Relaxed structures from a DFT study of Ti on Si's site at the Si core of the basal 90° Shockley partial in SiC (P63mc)

They can include metastable forms and reference structures, such as a clean host or a free molecule. Learned potentials proposed many of the starting structures, and made any amorphous part.

The defect in the dipole's cell (C448Si447Ti), relaxed in r2SCAN:
896
Lattice="19.5304 -20.1947 -1.4829 17.7455 20.1947 1.5496 0 0 12.3107" pbc="T T T"
C 7.01 -2.979 -0.084
Si 5.332 -2.254 -0.102
C 19.101 -17.97 -0.026
Si 20.901 -17.346 -0.03
C 20.984 -15.452 -0.007
C 15.687 -15.422 -0.004
Si 17.463 -14.801 -0.002
Si 22.777 -14.828 -0.002
C 17.5 -12.907 0.017
C 22.815 -12.923 0.022
Si 15.738 -12.272 0.019
Si 21.042 -12.287 0.022
Si 26.389 -12.316 0.044
C 10.429 -10.414 0.026
C 15.737 -10.394 0.035
C 21.052 -10.392 0.039
C 26.399 -10.399 0.049
Si 13.963 -9.776 0.035
Si 19.272 -9.759 0.041
Si 24.618 -9.75 0.046
C 8.648 -7.951 0.005
Si 10.42 -7.356 0.038
C 31.807 -5.312 0.034
Si 6.934 -4.853 -0.033
Si 28.172 -4.584 0.034
C 33.721 -2.804 0.005
C 28.157 -2.614 0.005
Si 31.947 -2.147 -0.003
C 13.941 -7.898 0.052
C 19.249 -7.863 0.058
C 24.613 -7.835 0.059
C 29.971 -7.826 0.051
Si 15.696 -7.257 0.059
Si 21.021 -7.231 0.061
Si 26.397 -7.183 0.06
C 10.412 -5.507 0.061
C 15.644 -5.374 0.082
C 20.967 -5.34 0.079
C 26.378 -5.264 0.068
Si 12.138 -4.818 0.083
Si 17.392 -4.726 0.085
Si 22.737 -4.695 0.082
C 12.083 -2.933 0.13
C 17.277 -2.834 0.106
C 22.62 -2.801 0.104
Si 15.482 -2.218 0.119
Si 20.793 -2.186 0.103
Si 26.202 -2.094 0.087
C 15.255 -0.333 0.145
C 20.573 -0.303 0.119
Si 18.769 0.323 0.116
Si 24.039 0.359 0.147
Si 10.32 -2.407 0.155
C 25.783 -0.283 0.151
Si 13.428 0.279 0.194
C 9.897 -0.574 0.452
C 8.309 -0.559 1.1
C 4.436 -2.876 1.449
Si 7.889 -2.391 1.441
C 2.93 -0.318 1.416
C 29.425 -0.166 1.404
Si 4.759 0.292 1.367
C 4.938 2.183 1.431
Si 6.778 2.767 1.438
Si 18.245 -17.332 1.515
C 23.657 -15.472 1.532
C 18.329 -15.44 1.533
Si 14.841 -14.767 1.54
Si 20.111 -14.812 1.535
Si 7.766 -7.35 1.538
C 7.779 -5.494 1.521
C 30.974 -2.74 1.545
Si 2.712 -2.214 1.454
Si 34.663 -2.183 1.536
Si 29.163 -2.061 1.528
C 34.873 -0.29 1.506
Si 36.679 0.334 1.51
Si 31.335 0.413 1.48
C 31.569 2.287 1.522
Si 33.355 2.884 1.528
Si 28.187 3.02 1.547
C 6.82 4.675 1.494
Si 10.429 10.437 1.543
C 15.799 12.311 1.532
C 21.099 12.283 1.534
Si 17.584 12.932 1.529
Si 22.871 12.887 1.535
Si 12.239 12.976 1.531
C 17.643 14.825 1.509
C 22.908 14.763 1.512
Si 14.093 15.489 1.509
Si 19.434 15.452 1.503
C 19.552 17.35 1.473
Si 17.808 17.996 1.477
C 14.861 -12.887 1.556
C 20.152 -12.913 1.557
C 25.488 -12.947 1.576
Si 13.094 -12.268 1.558
Si 18.384 -12.281 1.559
Si 23.713 -12.296 1.567
C 13.089 -10.402 1.571
C 18.389 -10.393 1.576
C 23.725 -10.391 1.582
Si 11.313 -9.805 1.568
Si 16.614 -9.762 1.578
Si 21.942 -9.756 1.581
Si 27.291 -9.749 1.592
C 11.302 -7.943 1.577
C 16.588 -7.873 1.595
C 21.926 -7.853 1.597
C 27.295 -7.822 1.597
Si 13.053 -7.296 1.593
Si 18.352 -7.242 1.6
Si 23.705 -7.213 1.601
Si 29.077 -7.173 1.589
C 13.018 -5.423 1.618
C 18.294 -5.354 1.619
C 23.663 -5.315 1.617
C 29.086 -5.237 1.579
Si 9.541 -4.917 1.601
Si 14.752 -4.751 1.626
Si 20.054 -4.713 1.622
Si 25.442 -4.652 1.618
Si 30.913 -4.654 1.569
C 19.934 -2.821 1.641
C 25.351 -2.756 1.645
Si 18.126 -2.201 1.645
Si 23.487 -2.157 1.646
C 10.511 2.085 1.647
C 15.939 2.202 1.644
C 21.252 2.229 1.632
C 26.442 2.411 1.612
Si 12.305 2.769 1.644
Si 17.702 2.837 1.631
Si 22.991 2.875 1.627
C 12.238 4.672 1.601
C 17.616 4.726 1.605
C 22.924 4.76 1.601
C 28.186 4.868 1.555
Si 8.627 5.286 1.56
Si 14.021 5.331 1.599
Si 19.381 5.365 1.6
Si 24.668 5.427 1.592
Si 29.954 5.456 1.552
C 8.636 7.218 1.554
C 13.992 7.24 1.576
C 19.34 7.258 1.579
C 24.645 7.299 1.577
C 29.956 7.323 1.566
Si 12.204 7.864 1.568
Si 17.559 7.879 1.575
Si 22.87 7.893 1.576
Si 28.181 7.923 1.568
C 12.206 9.778 1.55
C 17.55 9.771 1.556
C 22.857 9.765 1.561
Si 15.776 10.408 1.551
Si 21.089 10.396 1.554
Si 26.397 10.38 1.566
C 9.557 -3.087 1.666
C 14.651 -2.858 1.656
Si 12.867 -2.259 1.678
C 17.92 -0.316 1.659
C 23.217 -0.279 1.683
Si 16.107 0.309 1.675
Si 21.42 0.337 1.659
C 12.577 -0.377 1.76
Ti 26.821 0.466 1.769
Si 10.705 0.186 1.89
Si 7.492 0.207 2.748
C 5.619 -0.36 2.877
Si 20.902 -17.345 3.048
Si 6.934 -4.852 3.045
C 7.01 -2.979 2.993
Si 5.332 -2.254 2.975
C 32.217 -0.256 3.001
Si 2.072 0.321 2.964
Si 34.028 0.352 3.035
C 7.685 2.105 2.968
C 2.24 2.213 2.986
Si 4.056 2.826 2.979
Si 5.931 5.332 3.034
C 14.973 14.844 3.049
C 20.288 14.807 3.046
Si 22.069 15.422 3.042
Si 16.776 15.466 3.044
C 16.89 17.365 3.02
C 19.104 -17.969 3.051
C 20.985 -15.451 3.07
C 15.696 -15.419 3.075
Si 17.468 -14.798 3.077
Si 22.777 -14.827 3.075
C 17.502 -12.905 3.095
C 22.815 -12.922 3.1
Si 15.74 -12.271 3.098
Si 21.042 -12.286 3.099
Si 26.389 -12.316 3.122
C 10.429 -10.413 3.104
C 15.737 -10.393 3.113
C 21.052 -10.392 3.117
C 26.399 -10.398 3.127
Si 13.964 -9.776 3.113
Si 19.272 -9.759 3.118
Si 24.619 -9.75 3.124
C 8.647 -7.951 3.083
C 13.941 -7.898 3.13
C 19.25 -7.863 3.136
C 24.615 -7.833 3.137
C 29.972 -7.826 3.128
Si 10.42 -7.356 3.116
Si 15.696 -7.257 3.137
Si 21.022 -7.231 3.139
Si 26.398 -7.181 3.138
C 10.411 -5.507 3.139
C 26.382 -5.261 3.15
C 31.809 -5.314 3.106
Si 28.177 -4.583 3.121
C 33.729 -2.808 3.079
C 28.169 -2.607 3.105
Si 31.959 -2.147 3.071
Si 28.903 0.564 3.098
C 34.203 2.242 3.062
C 29.034 2.423 3.09
Si 9.545 2.692 3.138
Si 30.785 2.965 3.079
C 9.528 4.626 3.117
C 14.936 4.71 3.144
C 20.278 4.737 3.142
C 25.552 4.825 3.132
C 30.822 4.832 3.09
Si 11.321 5.296 3.131
Si 16.711 5.353 3.139
Si 22.033 5.38 3.137
Si 27.303 5.467 3.102
C 11.311 7.22 3.109
C 16.672 7.252 3.117
C 21.997 7.267 3.118
C 27.297 7.328 3.105
Si 9.531 7.864 3.093
Si 14.885 7.873 3.112
Si 20.221 7.883 3.115
Si 25.521 7.912 3.112
C 9.537 9.787 3.082
C 14.882 9.773 3.092
C 20.208 9.767 3.096
C 25.511 9.773 3.106
Si 13.105 10.417 3.086
Si 18.438 10.403 3.091
Si 23.738 10.385 3.097
C 13.126 12.329 3.071
C 18.457 12.3 3.071
C 23.739 12.259 3.079
Si 14.919 12.946 3.067
Si 20.234 12.918 3.069
C 15.644 -5.374 3.16
C 20.968 -5.34 3.157
Si 12.138 -4.818 3.161
Si 17.392 -4.727 3.162
Si 22.737 -4.694 3.161
C 12.083 -2.933 3.207
C 17.277 -2.834 3.183
C 22.622 -2.8 3.183
Si 10.319 -2.407 3.233
Si 15.481 -2.218 3.196
Si 20.794 -2.187 3.181
Si 26.226 -2.091 3.192
C 15.255 -0.333 3.223
C 20.579 -0.304 3.196
Si 18.772 0.323 3.194
Si 24.07 0.377 3.214
C 13.246 2.171 3.196
C 18.607 2.215 3.173
C 23.874 2.263 3.17
Si 15.02 2.818 3.178
Si 20.36 2.85 3.167
Si 25.582 2.955 3.166
Si 13.428 0.279 3.272
C 25.859 -0.239 3.357
C 9.896 -0.574 3.529
C 8.308 -0.559 4.178
Si 4.758 0.292 4.445
C 4.436 -2.876 4.526
Si 7.889 -2.391 4.519
Si 2.712 -2.214 4.531
C 2.929 -0.318 4.494
C 29.729 -0.218 4.528
C 4.938 2.183 4.509
Si 6.778 2.767 4.516
C 19.552 17.35 4.55
C 18.004 19.892 4.529
Si 18.251 -17.33 4.596
C 23.657 -15.472 4.61
C 18.332 -15.439 4.612
Si 14.838 -14.772 4.617
Si 20.113 -14.811 4.614
C 14.859 -12.89 4.633
C 20.153 -12.912 4.635
Si 13.094 -12.267 4.636
Si 18.385 -12.281 4.637
Si 23.713 -12.296 4.644
C 13.089 -10.402 4.649
Si 11.313 -9.804 4.646
Si 7.766 -7.35 4.615
C 7.779 -5.494 4.599
Si 30.928 -4.665 4.648
C 31.009 -2.768 4.624
Si 34.668 -2.185 4.613
Si 29.225 -2.061 4.617
C 34.876 -0.29 4.58
Si 36.682 0.334 4.586
Si 31.469 0.388 4.572
C 31.603 2.28 4.606
Si 33.372 2.888 4.61
Si 28.172 3.037 4.635
C 6.82 4.676 4.571
C 28.183 4.881 4.635
Si 8.627 5.286 4.638
Si 29.953 5.46 4.632
C 8.636 7.218 4.631
C 29.957 7.327 4.645
Si 12.204 7.864 4.646
Si 28.181 7.924 4.646
C 12.206 9.778 4.627
C 17.55 9.771 4.633
C 22.857 9.766 4.638
Si 10.429 10.437 4.62
Si 15.776 10.408 4.628
Si 21.089 10.396 4.632
Si 26.397 10.381 4.643
C 15.799 12.31 4.608
C 21.099 12.283 4.612
Si 17.584 12.932 4.606
Si 22.871 12.887 4.612
Si 12.24 12.975 4.606
C 17.643 14.825 4.586
C 22.907 14.764 4.589
Si 14.096 15.487 4.585
Si 19.434 15.452 4.58
Si 17.808 17.996 4.553
C 25.488 -12.947 4.654
C 18.389 -10.393 4.654
C 23.725 -10.391 4.659
Si 16.614 -9.762 4.656
Si 21.942 -9.755 4.659
Si 27.291 -9.749 4.669
C 11.302 -7.943 4.655
C 16.588 -7.873 4.673
C 21.927 -7.852 4.675
C 27.296 -7.822 4.674
Si 13.053 -7.296 4.67
Si 18.352 -7.242 4.678
Si 23.706 -7.212 4.679
Si 29.079 -7.174 4.667
C 13.018 -5.423 4.696
C 18.294 -5.354 4.697
C 23.664 -5.314 4.694
C 29.094 -5.24 4.658
Si 9.541 -4.917 4.679
Si 14.752 -4.751 4.703
Si 20.053 -4.714 4.699
Si 25.444 -4.652 4.699
C 9.556 -3.087 4.743
C 14.651 -2.858 4.733
C 19.934 -2.821 4.718
C 25.352 -2.755 4.729
Si 18.126 -2.201 4.722
Si 23.491 -2.155 4.722
C 17.921 -0.316 4.735
Si 21.43 0.338 4.733
C 10.51 2.085 4.725
C 15.939 2.202 4.721
C 21.254 2.229 4.708
C 26.445 2.386 4.707
Si 12.305 2.769 4.722
Si 17.703 2.837 4.708
Si 22.993 2.875 4.706
C 12.237 4.672 4.679
C 17.616 4.726 4.682
C 22.924 4.76 4.679
Si 14.021 5.331 4.677
Si 19.381 5.365 4.677
Si 24.667 5.428 4.669
C 13.992 7.24 4.654
C 19.34 7.258 4.656
C 24.645 7.3 4.654
Si 17.559 7.879 4.653
Si 22.87 7.893 4.653
Si 12.867 -2.259 4.756
C 12.577 -0.377 4.838
C 23.239 -0.276 4.753
Si 16.107 0.309 4.752
Si 26.686 0.531 4.879
Si 10.705 0.186 4.968
Si 7.491 0.207 5.825
C 5.618 -0.36 5.955
Si 2.072 0.321 6.042
Si 28.859 0.546 5.966
C 7.685 2.105 6.045
C 19.107 -17.969 6.132
Si 20.903 -17.345 6.127
C 20.985 -15.451 6.149
Si 6.934 -4.852 6.123
C 7.01 -2.979 6.071
Si 5.332 -2.254 6.053
C 32.278 -0.266 6.11
Si 34.057 0.349 6.131
C 2.241 2.213 6.064
C 34.215 2.241 6.145
C 29.021 2.401 6.149
Si 4.056 2.826 6.056
Si 30.777 2.95 6.148
Si 5.931 5.332 6.112
C 13.126 12.329 6.147
C 18.457 12.3 6.148
Si 14.919 12.944 6.144
Si 20.233 12.918 6.146
C 14.974 14.841 6.126
C 20.288 14.808 6.124
Si 22.069 15.422 6.119
Si 16.777 15.466 6.121
C 16.893 17.364 6.097
C 15.693 -15.422 6.152
Si 17.466 -14.799 6.154
Si 22.777 -14.827 6.153
C 17.501 -12.906 6.172
C 22.815 -12.922 6.178
Si 15.738 -12.273 6.175
Si 21.043 -12.286 6.177
Si 26.389 -12.316 6.2
C 10.429 -10.413 6.182
C 15.737 -10.394 6.191
C 21.052 -10.391 6.195
C 26.399 -10.399 6.205
Si 13.963 -9.776 6.191
Si 19.273 -9.759 6.196
Si 24.619 -9.749 6.202
C 8.647 -7.95 6.16
C 13.941 -7.898 6.207
C 19.25 -7.863 6.214
C 24.615 -7.833 6.215
C 29.973 -7.827 6.207
Si 10.42 -7.356 6.193
Si 15.696 -7.257 6.215
Si 21.022 -7.231 6.217
Si 26.4 -7.181 6.216
C 10.411 -5.507 6.217
C 15.644 -5.374 6.238
C 20.968 -5.339 6.234
C 26.385 -5.26 6.227
C 31.815 -5.32 6.188
Si 12.138 -4.818 6.239
Si 17.392 -4.727 6.24
Si 22.737 -4.693 6.237
Si 28.181 -4.578 6.196
C 33.742 -2.815 6.16
C 28.177 -2.604 6.171
Si 31.979 -2.152 6.153
C 18.607 2.215 6.25
C 23.872 2.259 6.249
Si 9.545 2.692 6.216
Si 20.36 2.85 6.243
Si 25.576 2.965 6.238
C 9.528 4.626 6.195
C 14.936 4.71 6.222
C 20.277 4.737 6.219
C 25.549 4.831 6.209
C 30.818 4.822 6.164
Si 11.321 5.296 6.208
Si 16.711 5.353 6.216
Si 22.032 5.381 6.214
Si 27.301 5.473 6.179
C 11.311 7.22 6.186
C 16.672 7.252 6.194
C 21.996 7.267 6.195
C 27.295 7.332 6.184
Si 9.531 7.864 6.171
Si 14.885 7.873 6.19
Si 20.22 7.883 6.192
Si 25.519 7.914 6.19
C 9.537 9.787 6.16
C 14.882 9.773 6.17
C 20.207 9.767 6.174
C 25.511 9.775 6.183
Si 13.105 10.416 6.164
Si 18.438 10.404 6.169
Si 23.737 10.386 6.175
C 23.738 12.26 6.157
C 12.083 -2.933 6.285
C 17.276 -2.834 6.26
C 22.621 -2.799 6.257
Si 10.319 -2.407 6.311
Si 15.481 -2.218 6.274
Si 20.794 -2.187 6.257
Si 26.228 -2.069 6.267
C 15.255 -0.333 6.3
C 20.581 -0.304 6.269
Si 13.428 0.279 6.349
Si 18.773 0.323 6.269
Si 24.065 0.368 6.309
C 13.246 2.171 6.273
Si 15.02 2.818 6.255
C 25.865 -0.214 6.395
C 9.896 -0.573 6.607
C 8.308 -0.559 7.256
C 29.647 -0.196 7.525
Si 4.757 0.292 7.523
C 4.435 -2.875 7.604
Si 7.889 -2.391 7.597
Si 2.711 -2.214 7.61
C 2.928 -0.318 7.573
Si 31.427 0.386 7.621
C 4.938 2.183 7.587
Si 6.778 2.767 7.594
C 6.82 4.675 7.649
C 19.553 17.349 7.628
Si 17.809 17.995 7.632
C 18.004 19.892 7.609
Si 18.247 -17.332 7.673
C 23.657 -15.472 7.688
C 18.33 -15.441 7.689
Si 14.834 -14.774 7.693
Si 20.112 -14.812 7.691
C 14.858 -12.892 7.71
C 20.152 -12.913 7.712
C 25.488 -12.947 7.731
Si 13.092 -12.269 7.712
Si 18.384 -12.282 7.714
Si 23.713 -12.296 7.722
C 13.088 -10.403 7.726
C 18.389 -10.393 7.731
C 23.725 -10.391 7.737
Si 11.313 -9.805 7.723
Si 16.614 -9.763 7.733
Si 21.942 -9.755 7.737
Si 27.292 -9.75 7.747
C 11.302 -7.943 7.733
Si 7.766 -7.35 7.693
Si 13.053 -7.296 7.748
Si 29.08 -7.173 7.744
C 7.779 -5.494 7.676
C 29.094 -5.239 7.734
Si 30.925 -4.662 7.724
C 31.004 -2.761 7.699
Si 34.673 -2.186 7.694
Si 29.214 -2.052 7.677
C 34.891 -0.292 7.673
Si 36.688 0.334 7.672
C 31.595 2.276 7.677
Si 33.366 2.885 7.684
Si 28.169 3.025 7.696
C 28.181 4.873 7.707
Si 8.627 5.286 7.715
Si 24.664 5.431 7.744
Si 29.95 5.455 7.705
C 8.636 7.218 7.709
C 13.993 7.239 7.731
C 19.34 7.258 7.734
C 24.643 7.302 7.731
C 29.955 7.324 7.721
Si 12.205 7.864 7.723
Si 17.559 7.879 7.73
Si 22.869 7.894 7.731
Si 28.18 7.925 7.723
C 12.207 9.778 7.705
C 17.55 9.771 7.711
C 22.856 9.767 7.716
Si 10.43 10.437 7.698
Si 15.776 10.407 7.706
Si 21.088 10.397 7.71
Si 26.397 10.381 7.721
C 15.799 12.31 7.687
C 21.099 12.284 7.689
Si 17.584 12.932 7.684
Si 22.871 12.887 7.69
Si 12.242 12.972 7.686
C 17.643 14.825 7.664
C 22.907 14.764 7.667
Si 14.101 15.483 7.664
Si 19.434 15.452 7.658
C 16.588 -7.874 7.751
C 21.927 -7.852 7.753
C 27.297 -7.823 7.751
Si 18.351 -7.242 7.755
Si 23.706 -7.211 7.756
C 13.018 -5.423 7.773
C 18.294 -5.355 7.774
C 23.664 -5.312 7.771
Si 9.541 -4.917 7.757
Si 14.752 -4.751 7.781
Si 20.053 -4.713 7.777
Si 25.445 -4.648 7.772
C 9.556 -3.087 7.821
C 14.651 -2.858 7.811
C 19.933 -2.821 7.794
C 25.351 -2.749 7.797
Si 12.867 -2.259 7.833
Si 18.125 -2.201 7.799
Si 23.486 -2.157 7.799
C 17.92 -0.316 7.81
C 23.219 -0.279 7.833
Si 16.107 0.309 7.828
Si 21.42 0.337 7.811
C 10.51 2.085 7.802
C 15.939 2.202 7.798
C 21.25 2.229 7.785
C 26.434 2.392 7.781
Si 12.305 2.769 7.8
Si 17.702 2.837 7.786
Si 22.988 2.875 7.781
C 12.238 4.672 7.757
C 17.616 4.726 7.759
C 22.922 4.76 7.756
Si 14.022 5.331 7.755
Si 19.381 5.365 7.754
C 12.577 -0.377 7.915
Si 10.705 0.186 8.046
Si 26.628 0.544 7.985
Si 7.492 0.207 8.903
C 5.619 -0.36 9.033
Si 28.823 0.549 9.001
C 7.01 -2.979 9.149
Si 5.332 -2.254 9.131
Si 2.072 0.321 9.123
C 7.685 2.105 9.123
C 2.241 2.213 9.144
Si 4.056 2.826 9.135
C 19.1 -17.97 9.21
Si 20.9 -17.346 9.205
C 20.984 -15.452 9.226
C 15.689 -15.423 9.228
Si 17.463 -14.801 9.231
Si 22.777 -14.828 9.231
C 17.5 -12.907 9.25
C 8.647 -7.951 9.238
Si 6.934 -4.852 9.2
C 33.735 -2.812 9.237
C 28.167 -2.604 9.241
Si 31.967 -2.151 9.228
C 32.238 -0.263 9.176
Si 34.036 0.35 9.203
C 34.208 2.24 9.221
C 29.009 2.396 9.216
Si 30.768 2.945 9.217
C 30.813 4.819 9.239
Si 5.931 5.331 9.19
Si 9.531 7.864 9.249
C 9.537 9.787 9.237
C 14.883 9.772 9.248
Si 13.105 10.416 9.242
Si 18.438 10.404 9.247
C 13.127 12.327 9.227
C 18.456 12.3 9.226
C 23.738 12.26 9.234
Si 14.92 12.944 9.223
Si 20.233 12.918 9.224
C 14.976 14.84 9.206
C 20.288 14.808 9.202
Si 22.069 15.422 9.197
Si 16.778 15.465 9.2
C 16.897 17.362 9.177
C 22.815 -12.923 9.255
Si 15.737 -12.274 9.252
Si 21.042 -12.287 9.255
Si 26.389 -12.316 9.277
C 10.429 -10.414 9.259
C 15.736 -10.395 9.268
C 21.052 -10.392 9.272
C 26.399 -10.399 9.282
Si 13.963 -9.777 9.268
Si 19.272 -9.76 9.274
Si 24.619 -9.75 9.279
C 13.941 -7.898 9.285
C 19.249 -7.863 9.291
C 24.615 -7.834 9.292
C 29.973 -7.827 9.284
Si 10.42 -7.356 9.271
Si 15.696 -7.257 9.292
Si 21.021 -7.231 9.294
Si 26.399 -7.183 9.292
C 10.411 -5.507 9.294
C 15.644 -5.374 9.315
C 20.966 -5.34 9.311
C 26.383 -5.265 9.3
C 31.812 -5.318 9.266
Si 12.138 -4.818 9.316
Si 17.392 -4.726 9.318
Si 22.735 -4.695 9.315
Si 28.177 -4.58 9.269
C 17.277 -2.834 9.338
C 22.617 -2.801 9.334
Si 20.791 -2.187 9.334
Si 26.215 -2.078 9.339
C 20.571 -0.303 9.346
Si 18.768 0.323 9.346
C 18.605 2.215 9.328
C 23.864 2.26 9.325
Si 9.545 2.692 9.293
Si 15.02 2.818 9.333
Si 20.358 2.851 9.321
Si 25.565 2.972 9.312
C 9.528 4.626 9.272
C 14.936 4.71 9.299
C 20.276 4.737 9.297
C 25.545 4.834 9.284
Si 11.321 5.296 9.286
Si 16.711 5.353 9.294
Si 22.032 5.381 9.292
Si 27.299 5.47 9.252
C 11.311 7.22 9.264
C 16.672 7.252 9.272
C 21.996 7.268 9.273
C 27.295 7.329 9.26
Si 14.886 7.872 9.267
Si 20.22 7.883 9.27
Si 25.519 7.914 9.267
C 20.207 9.767 9.252
C 25.511 9.774 9.261
Si 23.737 10.386 9.253
C 12.083 -2.933 9.363
Si 10.32 -2.407 9.388
Si 15.481 -2.218 9.351
C 15.255 -0.333 9.378
Si 13.428 0.279 9.426
Si 24.035 0.367 9.387
C 13.246 2.171 9.351
C 25.823 -0.224 9.459
C 9.896 -0.574 9.684
C 8.309 -0.559 10.333
C 29.608 -0.201 10.586
Si 4.759 0.292 10.601
C 4.436 -2.876 10.682
Si 7.889 -2.391 10.674
Si 2.712 -2.214 10.688
Si 29.198 -2.06 10.75
C 2.931 -0.318 10.651
Si 31.397 0.388 10.693
C 4.938 2.183 10.665
Si 6.778 2.767 10.672
C 6.821 4.675 10.727
C 17.643 14.825 10.743
C 22.907 14.764 10.745
Si 14.098 15.485 10.742
Si 19.434 15.452 10.736
C 19.552 17.349 10.707
Si 17.809 17.996 10.712
C 18.004 19.892 10.693
Si 18.241 -17.333 10.751
C 23.657 -15.472 10.765
C 18.327 -15.441 10.767
Si 14.834 -14.773 10.77
Si 20.11 -14.812 10.769
C 14.858 -12.891 10.788
C 20.151 -12.914 10.79
C 25.488 -12.947 10.809
Si 13.092 -12.269 10.789
Si 18.384 -12.282 10.791
Si 23.712 -12.296 10.8
C 13.088 -10.404 10.804
C 18.388 -10.394 10.809
C 23.725 -10.391 10.814
Si 11.313 -9.805 10.801
Si 16.614 -9.763 10.81
Si 21.941 -9.756 10.814
Si 27.291 -9.75 10.825
C 11.302 -7.944 10.81
C 16.588 -7.874 10.828
C 21.925 -7.854 10.83
C 27.295 -7.822 10.829
Si 7.766 -7.35 10.771
Si 13.053 -7.296 10.825
Si 18.352 -7.242 10.833
Si 23.704 -7.214 10.833
Si 29.078 -7.174 10.821
C 7.779 -5.494 10.754
C 23.66 -5.318 10.848
C 29.09 -5.24 10.81
Si 9.541 -4.917 10.834
Si 25.44 -4.66 10.843
Si 30.92 -4.661 10.801
C 30.992 -2.76 10.775
Si 34.662 -2.184 10.772
C 34.862 -0.289 10.753
Si 36.675 0.334 10.751
C 31.584 2.276 10.751
C 26.422 2.391 10.849
Si 33.359 2.884 10.759
Si 28.158 3.024 10.764
C 12.238 4.672 10.834
C 17.616 4.726 10.838
C 22.922 4.761 10.834
C 28.178 4.871 10.782
Si 8.627 5.286 10.793
Si 14.022 5.331 10.832
Si 19.381 5.365 10.833
Si 24.664 5.433 10.822
Si 29.948 5.454 10.781
C 8.636 7.218 10.787
C 13.992 7.239 10.809
C 19.34 7.258 10.812
C 24.643 7.303 10.809
C 29.955 7.322 10.798
Si 12.205 7.864 10.801
Si 17.559 7.879 10.808
Si 22.869 7.894 10.809
Si 28.18 7.923 10.801
C 12.207 9.778 10.783
C 17.55 9.771 10.789
C 22.856 9.767 10.794
Si 10.43 10.437 10.776
Si 15.776 10.407 10.784
Si 21.088 10.397 10.788
Si 26.397 10.381 10.799
C 15.799 12.31 10.766
C 21.099 12.284 10.767
Si 17.584 12.932 10.762
Si 22.871 12.887 10.768
Si 12.241 12.973 10.763
C 13.018 -5.423 10.851
C 18.294 -5.354 10.852
Si 14.752 -4.751 10.859
Si 20.053 -4.713 10.855
C 9.557 -3.087 10.898
C 14.651 -2.858 10.889
C 19.934 -2.821 10.873
C 25.34 -2.772 10.862
Si 12.867 -2.259 10.911
Si 18.126 -2.2 10.878
Si 23.481 -2.158 10.875
C 17.919 -0.315 10.89
C 23.198 -0.28 10.91
Si 16.107 0.309 10.907
Si 21.41 0.337 10.889
C 10.511 2.085 10.88
C 15.939 2.202 10.877
C 21.248 2.229 10.864
Si 12.305 2.769 10.877
Si 17.702 2.837 10.864
Si 22.987 2.876 10.861
C 12.577 -0.377 10.993
Si 26.584 0.534 11.04
Si 10.705 0.186 11.123
Si 7.492 0.207 11.981
Si 28.786 0.568 12.046
C 5.62 -0.36 12.111
Si 2.071 0.321 12.198
C 7.686 2.105 12.201
C 2.24 2.212 12.22
Si 4.056 2.825 12.212
C 32.181 -0.254 12.269
Si 34.009 0.353 12.288
C 34.197 2.241 12.299
C 29.008 2.403 12.285
Si 30.765 2.953 12.29
C 9.528 4.626 12.35
C 30.813 4.822 12.316
Si 5.931 5.331 12.267
Si 27.302 5.465 12.331
C 11.311 7.22 12.342
C 16.672 7.252 12.35
C 27.297 7.326 12.339
Si 9.531 7.864 12.326
Si 14.885 7.873 12.345
Si 20.221 7.883 12.348
Si 25.52 7.911 12.346
C 9.537 9.787 12.315
C 14.882 9.773 12.326
C 20.207 9.767 12.33
C 25.511 9.772 12.339
Si 13.105 10.417 12.32
Si 18.438 10.403 12.324
Si 23.738 10.385 12.33
C 13.125 12.33 12.306
C 18.457 12.3 12.304
C 23.739 12.259 12.312
Si 14.918 12.946 12.302
Si 20.234 12.918 12.302
C 14.973 14.843 12.285
C 20.288 14.807 12.28
Si 22.069 15.422 12.275
Si 16.776 15.466 12.278
C 16.889 17.365 12.256
C 13.246 2.171 12.429
C 18.606 2.215 12.407
C 23.868 2.258 12.404
Si 9.545 2.692 12.371
Si 15.02 2.818 12.411
Si 20.358 2.851 12.4
Si 25.57 2.97 12.384
C 14.936 4.71 12.377
C 20.277 4.737 12.376
C 25.546 4.834 12.36
Si 11.321 5.296 12.364
Si 16.711 5.353 12.372
Si 22.032 5.381 12.37
C 21.997 7.267 12.351
C 18.004 19.892 13.766
